Relaxed structures from a DFT study of MoO2Br2 adsorbed on Mo(110) precovered with 8.0 O per nm²

They can include metastable forms and reference structures, such as a clean host or a free molecule. Learned potentials proposed many of the starting structures, and made any amorphous part.

A slab (Br2Mo65O11), relaxed in rev-vdW-DF2 with the first 32 atoms held:
78
Lattice="10.9074 0 0 -3.6358 10.2836 0 0 0 22.5" pbc="T T F"
Mo 0 0 6
Mo 2.727 0 6
Mo 5.454 0 6
Mo 8.181 0 6
Mo -0.909 2.571 6
Mo 1.818 2.571 6
Mo 4.545 2.571 6
Mo 7.272 2.571 6
Mo -1.818 5.142 6
Mo 0.909 5.142 6
Mo 3.636 5.142 6
Mo 6.363 5.142 6
Mo -2.727 7.713 6
Mo 0 7.713 6
Mo 2.727 7.713 6
Mo 5.454 7.713 6
Mo 0.909 1.285 8.226
Mo 3.636 1.285 8.226
Mo 6.363 1.285 8.226
Mo 9.089 1.285 8.226
Mo 0 3.856 8.226
Mo 2.727 3.856 8.226
Mo 5.454 3.856 8.226
Mo 8.181 3.856 8.226
Mo -0.909 6.427 8.226
Mo 1.818 6.427 8.226
Mo 4.545 6.427 8.226
Mo 7.272 6.427 8.226
Mo -1.818 8.998 8.226
Mo 0.909 8.998 8.226
Mo 3.636 8.998 8.226
Mo 6.363 8.998 8.226
Mo 5.448 0.018 10.445
Mo 1.746 2.579 10.441
Mo 4.488 2.573 10.399
Mo 7.227 2.565 10.447
Mo 0.887 5.14 10.44
Mo -2.698 7.693 10.445
Mo 0.064 7.696 10.433
Mo -0.901 10.26 10.446
Mo 8.163 0.012 10.485
Mo 10.898 0.016 10.475
Mo 9.941 2.576 10.47
Mo -1.816 5.141 10.457
Mo 3.599 5.169 10.483
Mo 6.348 5.174 10.513
Mo 2.763 7.724 10.495
Mo 5.477 7.724 10.564
Mo 3.552 1.344 12.567
Mo 5.117 3.83 12.569
Mo -1.753 8.952 12.552
Mo 0.815 1.294 12.705
Mo 6.211 1.334 12.74
Mo 8.974 1.313 12.736
Mo -0.29 3.821 12.683
Mo 2.382 3.805 12.7
Mo 7.846 3.787 12.66
Mo -0.518 6.495 12.669
Mo 0.964 9.058 12.736
Mo 6.465 9.089 12.733
Mo 3.642 9.151 12.727
Mo 7.71 6.415 12.791
Mo 2.326 6.526 12.802
Mo 5.05 6.451 12.958
O 3.775 4.986 13.673
O 6.393 4.977 13.714
O -1.798 5.176 13.684
O 0.991 5.232 13.656
O -0.512 2.205 13.92
O 7.575 2.239 13.932
O 3.621 7.526 13.922
O 5.098 9.949 13.926
O 6.461 7.484 13.956
O -0.457 8.232 14.035
O -2.818 9.963 14.026
Mo -0.782 10.27 14.488
Br 1.798 10.221 15.109
Br 2.532 2.483 15.198

A slab (Br2Mo65O11), relaxed in rev-vdW-DF2 with the first 32 atoms held:
78
Lattice="10.9074 0 0 -3.6358 10.2836 0 0 0 22.5" pbc="T T F"
Mo 0 0 6
Mo 2.727 0 6
Mo 5.454 0 6
Mo 8.181 0 6
Mo -0.909 2.571 6
Mo 1.818 2.571 6
Mo 4.545 2.571 6
Mo 7.272 2.571 6
Mo -1.818 5.142 6
Mo 0.909 5.142 6
Mo 3.636 5.142 6
Mo 6.363 5.142 6
Mo -2.727 7.713 6
Mo 0 7.713 6
Mo 2.727 7.713 6
Mo 5.454 7.713 6
Mo 0.909 1.285 8.226
Mo 3.636 1.285 8.226
Mo 6.363 1.285 8.226
Mo 9.089 1.285 8.226
Mo 0 3.856 8.226
Mo 2.727 3.856 8.226
Mo 5.454 3.856 8.226
Mo 8.181 3.856 8.226
Mo -0.909 6.427 8.226
Mo 1.818 6.427 8.226
Mo 4.545 6.427 8.226
Mo 7.272 6.427 8.226
Mo -1.818 8.998 8.226
Mo 0.909 8.998 8.226
Mo 3.636 8.998 8.226
Mo 6.363 8.998 8.226
Mo -0.876 2.581 10.424
Mo 7.299 2.563 10.439
Mo -1.818 5.152 10.449
Mo -0.008 7.707 10.44
Mo 2.736 7.673 10.421
Mo 0.007 0.002 10.474
Mo 1.873 2.534 10.498
Mo 4.578 2.547 10.48
Mo 0.927 5.129 10.488
Mo 3.684 5.104 10.504
Mo 6.393 5.124 10.481
Mo 5.452 7.705 10.479
Mo 8.169 7.721 10.482
Mo -0.886 10.266 10.48
Mo 1.839 10.268 10.45
Mo 4.565 10.264 10.461
Mo 6.51 1.164 12.607
Mo 9.2 1.415 12.59
Mo 0.145 3.849 12.637
Mo 0.945 8.838 12.625
Mo 3.543 8.838 12.611
Mo 0.991 1.266 12.741
Mo 5.629 3.762 12.727
Mo 8.294 3.85 12.7
Mo 1.874 6.288 12.651
Mo -0.859 6.392 12.716
Mo 7.332 6.404 12.72
Mo -1.78 8.949 12.714
Mo 3.759 1.167 12.76
Mo 2.877 3.748 12.757
Mo 4.58 6.367 12.752
Mo 6.314 9.021 12.82
O 2.321 0.325 13.914
O 4.25 2.789 13.903
O 1.386 2.918 13.896
O 0.477 5.443 13.87
O 3.165 5.424 13.902
O 5.917 5.415 13.901
O 8.673 5.451 13.903
O -0.427 8.013 13.893
O 7.664 8.071 13.899
O 10.346 0.442 14.016
O 4.815 8.146 14.064
Mo 4.698 10.242 14.461
Br 2.135 9.975 14.943
Br 8.28 2.507 15.131

A slab (Br2Mo65O11), relaxed in rev-vdW-DF2 with the first 32 atoms held:
78
Lattice="10.9074 0 0 -3.6358 10.2836 0 0 0 22.5" pbc="T T F"
Mo 0 0 6
Mo 2.727 0 6
Mo 5.454 0 6
Mo 8.181 0 6
Mo -0.909 2.571 6
Mo 1.818 2.571 6
Mo 4.545 2.571 6
Mo 7.272 2.571 6
Mo -1.818 5.142 6
Mo 0.909 5.142 6
Mo 3.636 5.142 6
Mo 6.363 5.142 6
Mo -2.727 7.713 6
Mo 0 7.713 6
Mo 2.727 7.713 6
Mo 5.454 7.713 6
Mo 0.909 1.285 8.226
Mo 3.636 1.285 8.226
Mo 6.363 1.285 8.226
Mo 9.089 1.285 8.226
Mo 0 3.856 8.226
Mo 2.727 3.856 8.226
Mo 5.454 3.856 8.226
Mo 8.181 3.856 8.226
Mo -0.909 6.427 8.226
Mo 1.818 6.427 8.226
Mo 4.545 6.427 8.226
Mo 7.272 6.427 8.226
Mo -1.818 8.998 8.226
Mo 0.909 8.998 8.226
Mo 3.636 8.998 8.226
Mo 6.363 8.998 8.226
Mo -0.883 2.577 10.423
Mo 9.084 5.152 10.443
Mo -0.011 7.715 10.443
Mo 2.73 7.687 10.423
Mo 4.593 10.249 10.444
Mo 0.006 0.005 10.469
Mo 1.86 2.539 10.479
Mo 4.572 2.552 10.476
Mo 7.282 2.566 10.463
Mo 0.925 5.131 10.498
Mo 3.68 5.113 10.479
Mo 6.374 5.129 10.495
Mo 5.451 7.705 10.469
Mo 8.172 7.719 10.475
Mo -0.893 10.277 10.495
Mo 1.826 10.276 10.463
Mo 6.514 1.179 12.54
Mo 9.183 1.42 12.613
Mo 0.112 3.851 12.641
Mo 1.861 6.323 12.641
Mo 3.54 8.865 12.613
Mo 0.96 1.276 12.726
Mo 2.904 3.731 12.7
Mo 8.315 3.872 12.676
Mo -0.87 6.4 12.723
Mo 4.571 6.383 12.726
Mo 7.341 6.431 12.7
Mo -1.798 8.931 12.7
Mo 0.939 8.867 12.676
Mo 3.744 1.209 12.835
Mo 5.562 3.78 12.835
Mo 6.288 9.051 12.828
O 2.325 0.329 13.891
O 5.225 2.09 13.867
O 1.419 2.932 13.858
O 0.484 5.442 13.856
O 3.163 5.398 13.858
O 5.919 5.412 13.891
O 8.657 5.481 13.901
O -0.463 8.007 13.901
O 7.643 8.093 13.896
O 10.333 0.452 14.027
O 4.837 8.104 14.027
Mo 4.677 10.191 14.489
Br 8.282 2.481 15.104
Br 2.24 9.362 15.104

A slab (Br2Mo65O11), relaxed in rev-vdW-DF2 with the first 32 atoms held:
78
Lattice="10.9074 0 0 -3.6358 10.2836 0 0 0 22.5" pbc="T T F"
Mo 0 0 6
Mo 2.727 0 6
Mo 5.454 0 6
Mo 8.181 0 6
Mo -0.909 2.571 6
Mo 1.818 2.571 6
Mo 4.545 2.571 6
Mo 7.272 2.571 6
Mo -1.818 5.142 6
Mo 0.909 5.142 6
Mo 3.636 5.142 6
Mo 6.363 5.142 6
Mo -2.727 7.713 6
Mo 0 7.713 6
Mo 2.727 7.713 6
Mo 5.454 7.713 6
Mo 0.909 1.285 8.226
Mo 3.636 1.285 8.226
Mo 6.363 1.285 8.226
Mo 9.089 1.285 8.226
Mo 0 3.856 8.226
Mo 2.727 3.856 8.226
Mo 5.454 3.856 8.226
Mo 8.181 3.856 8.226
Mo -0.909 6.427 8.226
Mo 1.818 6.427 8.226
Mo 4.545 6.427 8.226
Mo 7.272 6.427 8.226
Mo -1.818 8.998 8.226
Mo 0.909 8.998 8.226
Mo 3.636 8.998 8.226
Mo 6.363 8.998 8.226
Mo 5.428 0.03 10.45
Mo 4.532 2.606 10.424
Mo -0.026 7.709 10.442
Mo 8.153 7.693 10.401
Mo -0.907 10.283 10.447
Mo 8.154 0.018 10.495
Mo 10.887 0.023 10.464
Mo 1.808 2.585 10.466
Mo 7.272 2.565 10.469
Mo 9.996 2.57 10.474
Mo -1.806 5.115 10.46
Mo 6.349 5.147 10.486
Mo 0.889 5.155 10.482
Mo 3.597 5.179 10.499
Mo 2.7 7.749 10.497
Mo 5.413 7.758 10.5
Mo -1.924 8.889 12.519
Mo 3.645 1.444 12.64
Mo 6.286 1.419 12.639
Mo 7.178 6.431 12.636
Mo 0.875 1.229 12.675
Mo 9.04 1.296 12.746
Mo -0.002 3.839 12.748
Mo 2.73 3.946 12.727
Mo 8.149 3.879 12.72
Mo 5.426 3.974 12.652
Mo -1.025 6.42 12.705
Mo 1.705 6.53 12.732
Mo 4.448 6.557 12.739
Mo 6.31 9.015 12.742
Mo 0.783 9.111 12.69
Mo 3.488 9.108 12.813
O -0.377 2.183 13.9
O 7.668 2.247 13.883
O -1.361 4.841 13.903
O 6.822 4.844 13.867
O 1.37 4.895 13.888
O 4.149 4.891 13.877
O 3.102 7.427 13.928
O 5.941 7.362 13.895
O 4.98 9.938 13.937
O -0.654 8.084 13.996
O -2.892 9.895 14.057
Mo -0.874 10.135 14.465
Br 2.883 2.351 15.137
Br 1.718 9.986 15.099

A slab (Br2Mo65O11), relaxed in rev-vdW-DF2 with the first 32 atoms held:
78
Lattice="10.9074 0 0 -3.6358 10.2836 0 0 0 22.5" pbc="T T F"
Mo 0 0 6
Mo 2.727 0 6
Mo 5.454 0 6
Mo 8.181 0 6
Mo -0.909 2.571 6
Mo 1.818 2.571 6
Mo 4.545 2.571 6
Mo 7.272 2.571 6
Mo -1.818 5.142 6
Mo 0.909 5.142 6
Mo 3.636 5.142 6
Mo 6.363 5.142 6
Mo -2.727 7.713 6
Mo 0 7.713 6
Mo 2.727 7.713 6
Mo 5.454 7.713 6
Mo 0.909 1.285 8.226
Mo 3.636 1.285 8.226
Mo 6.363 1.285 8.226
Mo 9.089 1.285 8.226
Mo 0 3.856 8.226
Mo 2.727 3.856 8.226
Mo 5.454 3.856 8.226
Mo 8.181 3.856 8.226
Mo -0.909 6.427 8.226
Mo 1.818 6.427 8.226
Mo 4.545 6.427 8.226
Mo 7.272 6.427 8.226
Mo -1.818 8.998 8.226
Mo 0.909 8.998 8.226
Mo 3.636 8.998 8.226
Mo 6.363 8.998 8.226
Mo -0.887 2.596 10.414
Mo 7.298 2.565 10.427
Mo 2.739 7.686 10.443
Mo 4.558 10.267 10.441
Mo 4.582 2.53 10.451
Mo 1.867 2.553 10.482
Mo 0.924 5.123 10.494
Mo 3.665 5.114 10.494
Mo 6.4 5.105 10.483
Mo 9.08 5.152 10.482
Mo 0.002 7.713 10.475
Mo 5.464 7.701 10.48
Mo 8.173 7.712 10.489
Mo -3.619 10.276 10.452
Mo -0.898 10.28 10.481
Mo 1.854 10.261 10.472
Mo 9.11 1.323 12.486
Mo 5.618 3.735 12.626
Mo 0.105 3.856 12.634
Mo 0.92 8.849 12.634
Mo 3.712 1.167 12.7
Mo 6.406 1.226 12.699
Mo 0.921 1.272 12.74
Mo 1.905 6.337 12.714
Mo 4.612 6.29 12.674
Mo -0.843 6.399 12.724
Mo 3.602 8.872 12.685
Mo -1.817 8.976 12.737
Mo 2.917 3.691 12.755
Mo 8.34 3.852 12.833
Mo 7.316 6.472 12.77
Mo 6.336 8.996 12.763
O 5.942 5.336 13.843
O 2.321 0.369 13.893
O 1.409 2.919 13.864
O 0.474 5.42 13.876
O 3.242 5.351 13.871
O 8.677 5.538 13.932
O 2.211 7.99 13.893
O -0.477 8.054 13.895
O 10.278 0.472 13.998
O 7.668 8.081 13.952
O 4.932 8.748 14.331
Mo 8.234 0.378 14.574
Br 5.79 0.777 15.253
Br 8.687 2.876 15.316

A slab (Mo64O9), relaxed in rev-vdW-DF2 with the first 32 atoms held:
73
Lattice="10.9074 0 0 -3.6358 10.2836 0 0 0 22.5" pbc="T T F"
Mo 0 0 6
Mo 2.727 0 6
Mo 5.454 0 6
Mo 8.181 0 6
Mo -0.909 2.571 6
Mo 1.818 2.571 6
Mo 4.545 2.571 6
Mo 7.272 2.571 6
Mo -1.818 5.142 6
Mo 0.909 5.142 6
Mo 3.636 5.142 6
Mo 6.363 5.142 6
Mo -2.727 7.713 6
Mo 0 7.713 6
Mo 2.727 7.713 6
Mo 5.454 7.713 6
Mo 0.909 1.285 8.226
Mo 3.636 1.285 8.226
Mo 6.363 1.285 8.226
Mo 9.089 1.285 8.226
Mo 0 3.856 8.226
Mo 2.727 3.856 8.226
Mo 5.454 3.856 8.226
Mo 8.181 3.856 8.226
Mo -0.909 6.427 8.226
Mo 1.818 6.427 8.226
Mo 4.545 6.427 8.226
Mo 7.272 6.427 8.226
Mo -1.818 8.998 8.226
Mo 0.909 8.998 8.226
Mo 3.636 8.998 8.226
Mo 6.363 8.998 8.226
Mo -0.898 2.553 10.445
Mo 2.748 7.709 10.445
Mo 5.488 7.708 10.45
Mo -3.62 10.253 10.449
Mo 4.548 10.282 10.429
Mo 1.838 2.542 10.503
Mo 4.574 2.55 10.482
Mo 7.288 2.554 10.454
Mo 0.916 5.137 10.491
Mo 3.67 5.133 10.503
Mo 6.389 5.128 10.478
Mo 9.085 5.138 10.473
Mo -2.71 7.701 10.463
Mo 0.002 7.718 10.473
Mo -0.887 10.264 10.478
Mo 1.839 10.274 10.454
Mo 6.488 1.197 12.614
Mo 9.155 1.3 12.572
Mo 3.644 8.932 12.572
Mo 6.326 9.024 12.589
Mo 3.8 1.157 12.723
Mo 0.94 1.33 12.691
Mo 5.63 3.744 12.723
Mo 2.864 3.759 12.744
Mo 8.328 3.839 12.664
Mo 0.099 3.867 12.676
Mo 1.841 6.331 12.676
Mo -0.893 6.416 12.727
Mo 4.513 6.383 12.691
Mo 0.975 8.864 12.663
Mo 7.241 6.446 12.755
Mo -1.845 9.022 12.755
O 2.301 0.383 13.862
O 4.243 2.785 13.88
O 1.376 2.92 13.888
O 3.159 5.441 13.887
O 5.86 5.415 13.862
O 8.596 5.412 13.876
O 0.446 5.469 13.894
O -0.42 8.088 13.876
O 7.561 8.151 13.876
